Relaxed structures from a DFT study of H2O adsorbed on amorphous Ta2O5 with 4.7 OH per nm²

They can include metastable forms and reference structures, such as a clean host or a free molecule. Learned potentials proposed many of the starting structures, and made any amorphous part.

A slab (H14O67Ta24), relaxed in r2SCAN+rVV10 with the first 49 atoms held:
105
Lattice="11.1278 0 0 -0.443 11.4116 0 0 0 29" pbc="T T F"
H 3.724 9.519 5
H 2.882 7.387 5.176
O 2.842 9.295 5.318
O 2.924 6.495 5.567
H 0.595 9.244 5.573
H 1.855 0.684 6.546
O 0.745 9.534 6.479
H 6.773 5.905 6.679
O 9.882 7.999 6.74
O 7.698 6.181 6.752
O 4.599 10.291 6.785
O 2.536 0.328 7.125
O 4.84 5.154 7.054
Ta 2.679 9.712 7.248
Ta 3.183 6.081 7.387
O 7.596 0.341 7.471
O 9.711 10.951 7.577
H 5.228 4.593 7.747
O 1.61 5.16 7.701
O 10.525 2.332 7.774
O 10.202 5.142 7.752
Ta 9.133 6.652 7.841
O 3.209 7.957 7.753
Ta 5.841 0.005 8.033
O 1.934 2.64 7.963
Ta 10.502 9.309 8.037
O 4.866 1.625 8.154
Ta 9.224 1.087 8.33
Ta 0.371 3.85 8.551
O 7.918 2.576 8.663
O 1.227 9.525 8.707
Ta 3.028 1.444 8.814
O 8.508 8.423 8.819
O 3.427 10.754 8.916
O -0.254 7.551 9.128
O 3.652 5.793 9.381
O 8.093 5.995 9.474
O 5.946 4.169 9.618
O 5.814 10.594 9.649
Ta 7.89 4.029 9.814
O 9.86 3.814 9.904
O 9.649 0.663 10.041
O 5.704 8.032 9.97
O 10.435 9.963 10.014
O 1.763 1.004 10.234
O 3.557 2.826 10.165
O 1.224 3.877 10.188
Ta 7.494 7.897 10.373
O 2.809 8.551 10.393
Ta 0.816 8.437 10.538
Ta 4.33 4.61 10.554
Ta 4.378 9.516 10.61
Ta -0.213 11.405 11.22
O 1.227 6.754 11.4
O 7.71 9.408 11.466
O 3.768 11.212 11.51
O -0.048 2.024 11.552
O 8.006 3.52 11.586
Ta 1.946 2.708 11.715
O 10.227 8.1 11.72
O 0.998 9.986 11.718
O 5.391 5.466 11.912
Ta 10.045 3.594 11.966
O 2.923 4.601 11.969
O 9.98 5.439 11.98
O 7.703 6.829 11.999
O 4.822 9.004 12.337
O 3.554 2.29 12.7
O 9.697 11.107 12.693
O 1.62 0.869 12.761
O 0.781 3.919 12.813
Ta 1.731 5.838 12.999
Ta 3.471 0.366 13.083
Ta 9.647 7.017 13.071
O 3.056 7.161 13.207
Ta 8.188 10.158 13.165
O 6.696 11.297 13.248
Ta 6.496 5.945 13.354
O 9.402 3.163 13.733
O 0.156 6.652 13.948
O 8.659 8.48 13.961
O 2.886 10.061 13.996
O 8.362 5.677 14.125
Ta 3.993 8.528 14.137
O 5.658 7.258 14.26
O 6.292 4.367 14.404
O 4.815 0.784 14.46
O 2.276 5.177 14.824
Ta 8.077 3.773 14.905
H 3.041 4.596 14.904
Ta 6.523 0.356 15.076
O 5.407 9.692 15.125
O 7.348 2.043 15.239
O 7.987 10.75 15.178
H 6.067 9.101 15.505
H 2.943 6.914 15.813
O 3.327 7.806 15.766
H -0.09 6.073 15.851
H 8.401 10.335 15.938
H 0.774 4.894 16.152
O 8.796 4.214 16.542
O -0.011 5.354 16.497
H 9.723 4.625 16.619
O 6.326 0.154 16.964
H 5.47 10.848 17.448

A slab (H14O67Ta24), relaxed in r2SCAN+rVV10 with the first 49 atoms held:
105
Lattice="11.1278 0 0 -0.443 11.4116 0 0 0 29" pbc="T T F"
H 3.724 9.519 5
H 2.882 7.387 5.176
O 2.842 9.295 5.318
O 2.924 6.495 5.567
H 0.595 9.244 5.573
H 1.855 0.684 6.546
O 0.745 9.534 6.479
H 6.773 5.905 6.679
O 9.882 7.999 6.74
O 7.698 6.181 6.752
O 4.599 10.291 6.785
O 2.536 0.328 7.125
O 4.84 5.154 7.054
Ta 2.679 9.712 7.248
Ta 3.183 6.081 7.387
O 7.596 0.341 7.471
O 9.711 10.951 7.577
H 5.228 4.593 7.747
O 1.61 5.16 7.701
O 10.525 2.332 7.774
O 10.202 5.142 7.752
Ta 9.133 6.652 7.841
O 3.209 7.957 7.753
Ta 5.841 0.005 8.033
O 1.934 2.64 7.963
Ta 10.502 9.309 8.037
O 4.866 1.625 8.154
Ta 9.224 1.087 8.33
Ta 0.371 3.85 8.551
O 7.918 2.576 8.663
O 1.227 9.525 8.707
Ta 3.028 1.444 8.814
O 8.508 8.423 8.819
O 3.427 10.754 8.916
O -0.254 7.551 9.128
O 3.652 5.793 9.381
O 8.093 5.995 9.474
O 5.946 4.169 9.618
O 5.814 10.594 9.649
Ta 7.89 4.029 9.814
O 9.86 3.814 9.904
O 9.649 0.663 10.041
O 5.704 8.032 9.97
O 10.435 9.963 10.014
O 1.763 1.004 10.234
O 3.557 2.826 10.165
O 1.224 3.877 10.188
Ta 7.494 7.897 10.373
O 2.809 8.551 10.393
Ta 0.812 8.433 10.54
Ta 4.33 4.604 10.55
Ta 4.377 9.518 10.608
Ta -0.201 11.405 11.214
O 1.217 6.751 11.393
O 7.71 9.409 11.463
O 3.778 11.22 11.511
O -0.047 2.022 11.564
O 7.98 3.502 11.571
Ta 1.931 2.722 11.72
O 10.217 8.093 11.72
O 0.999 9.981 11.719
O 5.388 5.453 11.92
Ta 10.003 3.566 11.998
O 2.916 4.611 11.969
O 9.931 5.415 12.026
O 7.693 6.828 12.01
O 4.826 9.002 12.337
O 3.554 2.315 12.707
O 9.719 11.103 12.696
O 1.641 0.87 12.76
O 0.769 3.922 12.826
Ta 1.738 5.851 13.002
Ta 3.498 0.396 13.083
Ta 9.655 7.018 13.087
O 3.04 7.191 13.224
Ta 8.206 10.164 13.155
O 6.734 11.335 13.238
Ta 6.511 5.931 13.341
O 9.34 3.127 13.713
O 0.156 6.646 13.938
O 8.659 8.494 13.966
O 2.924 10.094 14.017
Ta 4.011 8.547 14.141
O 8.356 5.724 14.203
O 6.384 4.276 14.318
O 5.646 7.215 14.262
O 4.864 0.827 14.448
O 2.208 5.196 14.839
H 2.851 4.487 14.947
Ta 8.11 3.847 15.012
Ta 6.575 0.403 15.058
O 5.455 9.704 15.095
O 8.02 10.769 15.168
O 7.424 2.071 15.283
H -0.155 4.504 15.256
H 6.138 9.116 15.441
O 10.207 4.274 15.809
H 2.95 6.936 15.795
O 3.35 7.822 15.777
H 8.417 10.328 15.922
H 10.229 4.82 16.602
O 7.982 4.319 16.879
O 6.348 0.159 16.95
H 5.46 10.818 17.346
H 7.214 4.042 17.385

A slab (H14O67Ta24), relaxed in r2SCAN+rVV10 with the first 49 atoms held:
105
Lattice="11.1278 0 0 -0.443 11.4116 0 0 0 29" pbc="T T F"
H 3.724 9.519 5
H 2.882 7.387 5.176
O 2.842 9.295 5.318
O 2.924 6.495 5.567
H 0.595 9.244 5.573
H 1.855 0.684 6.546
O 0.745 9.534 6.479
H 6.773 5.905 6.679
O 9.882 7.999 6.74
O 7.698 6.181 6.752
O 4.599 10.291 6.785
O 2.536 0.328 7.125
O 4.84 5.154 7.054
Ta 2.679 9.712 7.248
Ta 3.183 6.081 7.387
O 7.596 0.341 7.471
O 9.711 10.951 7.577
H 5.228 4.593 7.747
O 1.61 5.16 7.701
O 10.525 2.332 7.774
O 10.202 5.142 7.752
Ta 9.133 6.652 7.841
O 3.209 7.957 7.753
Ta 5.841 0.005 8.033
O 1.934 2.64 7.963
Ta 10.502 9.309 8.037
O 4.866 1.625 8.154
Ta 9.224 1.087 8.33
Ta 0.371 3.85 8.551
O 7.918 2.576 8.663
O 1.227 9.525 8.707
Ta 3.028 1.444 8.814
O 8.508 8.423 8.819
O 3.427 10.754 8.916
O -0.254 7.551 9.128
O 3.652 5.793 9.381
O 8.093 5.995 9.474
O 5.946 4.169 9.618
O 5.814 10.594 9.649
Ta 7.89 4.029 9.814
O 9.86 3.814 9.904
O 9.649 0.663 10.041
O 5.704 8.032 9.97
O 10.435 9.963 10.014
O 1.763 1.004 10.234
O 3.557 2.826 10.165
O 1.224 3.877 10.188
Ta 7.494 7.897 10.373
O 2.809 8.551 10.393
Ta 0.811 8.431 10.545
Ta 4.331 4.616 10.553
Ta 4.378 9.511 10.612
Ta 0.228 0.002 11.211
O 1.223 6.764 11.409
O -0.052 2.039 11.547
O 7.71 9.415 11.455
O 3.738 11.195 11.5
O 8.005 3.51 11.589
Ta 1.946 2.718 11.711
O 10.21 8.106 11.72
O 1.001 9.996 11.716
O 5.368 5.541 11.883
Ta 10.035 3.594 11.99
O 2.929 4.585 11.958
O 9.954 5.437 11.985
O 7.695 6.834 12
O 4.819 9.011 12.349
O 3.548 2.249 12.674
O 9.696 11.111 12.691
O 1.579 0.871 12.77
O 0.793 3.929 12.838
Ta 1.751 5.834 13.013
Ta 3.411 0.334 13.061
Ta 9.657 7.015 13.079
O 3.091 7.138 13.208
Ta 8.2 10.146 13.151
O 6.666 11.266 13.207
Ta 6.469 5.988 13.335
O 9.42 3.185 13.763
O 0.153 6.658 13.91
O 8.66 8.491 13.963
O 2.865 10.039 14.007
O 8.322 5.691 14.15
Ta 3.986 8.52 14.151
O 6.24 4.356 14.294
O 5.682 7.309 14.281
O 4.759 0.76 14.449
O 2.323 5.29 14.827
Ta 7.997 3.796 14.853
Ta 6.482 0.347 14.983
O 7.29 2.041 15.099
O 7.963 10.76 15.147
O 5.363 9.727 15.203
H 1.802 4.667 15.342
H 6.05 9.132 15.528
H 2.962 6.857 15.745
O 3.324 7.766 15.76
H 8.38 10.349 15.908
O 8.449 4.083 16.622
O 6.421 0.295 16.958
H 8.166 3.434 17.345
H 5.56 10.974 17.415
H 7.175 1.576 17.853
O 7.618 2.319 18.326
H 6.955 2.674 18.923

A slab (H12O66Ta24), relaxed in r2SCAN+rVV10 with the first 49 atoms held:
102
Lattice="11.1278 0 0 -0.443 11.4116 0 0 0 29" pbc="T T F"
H 3.724 9.519 5
H 2.882 7.387 5.176
O 2.842 9.295 5.318
O 2.924 6.495 5.567
H 0.595 9.244 5.573
H 1.855 0.684 6.546
O 0.745 9.534 6.479
H 6.773 5.905 6.679
O 9.882 7.999 6.74
O 7.698 6.181 6.752
O 4.599 10.291 6.785
O 2.536 0.328 7.125
O 4.84 5.154 7.054
Ta 2.679 9.712 7.248
Ta 3.183 6.081 7.387
O 7.596 0.341 7.471
O 9.711 10.951 7.577
H 5.228 4.593 7.747
O 1.61 5.16 7.701
O 10.525 2.332 7.774
O 10.202 5.142 7.752
Ta 9.133 6.652 7.841
O 3.209 7.957 7.753
Ta 5.841 0.005 8.033
O 1.934 2.64 7.963
Ta 10.502 9.309 8.037
O 4.866 1.625 8.154
Ta 9.224 1.087 8.33
Ta 0.371 3.85 8.551
O 7.918 2.576 8.663
O 1.227 9.525 8.707
Ta 3.028 1.444 8.814
O 8.508 8.423 8.819
O 3.427 10.754 8.916
O -0.254 7.551 9.128
O 3.652 5.793 9.381
O 8.093 5.995 9.474
O 5.946 4.169 9.618
O 5.814 10.594 9.649
Ta 7.89 4.029 9.814
O 9.86 3.814 9.904
O 9.649 0.663 10.041
O 5.704 8.032 9.97
O 10.435 9.963 10.014
O 1.763 1.004 10.234
O 3.557 2.826 10.165
O 1.224 3.877 10.188
Ta 7.494 7.897 10.373
O 2.809 8.551 10.393
Ta 0.818 8.412 10.546
Ta 4.325 4.612 10.55
Ta 4.375 9.522 10.608
Ta -0.199 11.398 11.212
O 1.228 6.727 11.37
O 7.719 9.409 11.463
O 3.764 11.227 11.503
O -0.049 2.026 11.56
O 8.002 3.508 11.584
Ta 1.94 2.724 11.714
O 10.236 8.097 11.748
O 1.004 9.981 11.715
O 2.917 4.61 11.945
O 5.373 5.518 11.888
Ta 10.037 3.59 11.977
O 9.939 5.436 12.002
O 7.701 6.837 12.008
O 4.826 9.031 12.343
O 3.553 2.316 12.716
O 9.716 11.103 12.697
O 1.631 0.877 12.757
O 0.775 3.932 12.812
Ta 1.742 5.849 13.021
Ta 3.48 0.394 13.076
Ta 9.663 7.012 13.1
O 2.97 7.282 13.194
Ta 8.21 10.155 13.158
O 6.724 11.313 13.239
Ta 6.478 5.973 13.327
O 9.395 3.181 13.752
O 0.17 6.623 13.941
O 8.659 8.483 13.97
O 2.89 10.116 14.036
Ta 3.973 8.566 14.134
O 8.325 5.696 14.169
O 5.624 7.262 14.247
O 6.27 4.318 14.286
O 4.845 0.811 14.452
O 2.493 5.174 14.7
H 3.071 4.415 14.811
Ta 8.019 3.797 14.872
Ta 6.54 0.355 15.056
O 5.423 9.719 15.127
O 7.371 2.055 15.234
O 8.012 10.758 15.171
H 6.076 9.113 15.498
H 3.053 6.902 15.812
O 3.372 7.818 15.78
H 8.407 10.303 15.919
O 8.536 4.251 16.627
O 6.377 0.183 16.964
H 8.561 3.666 17.388
H 5.505 10.873 17.428
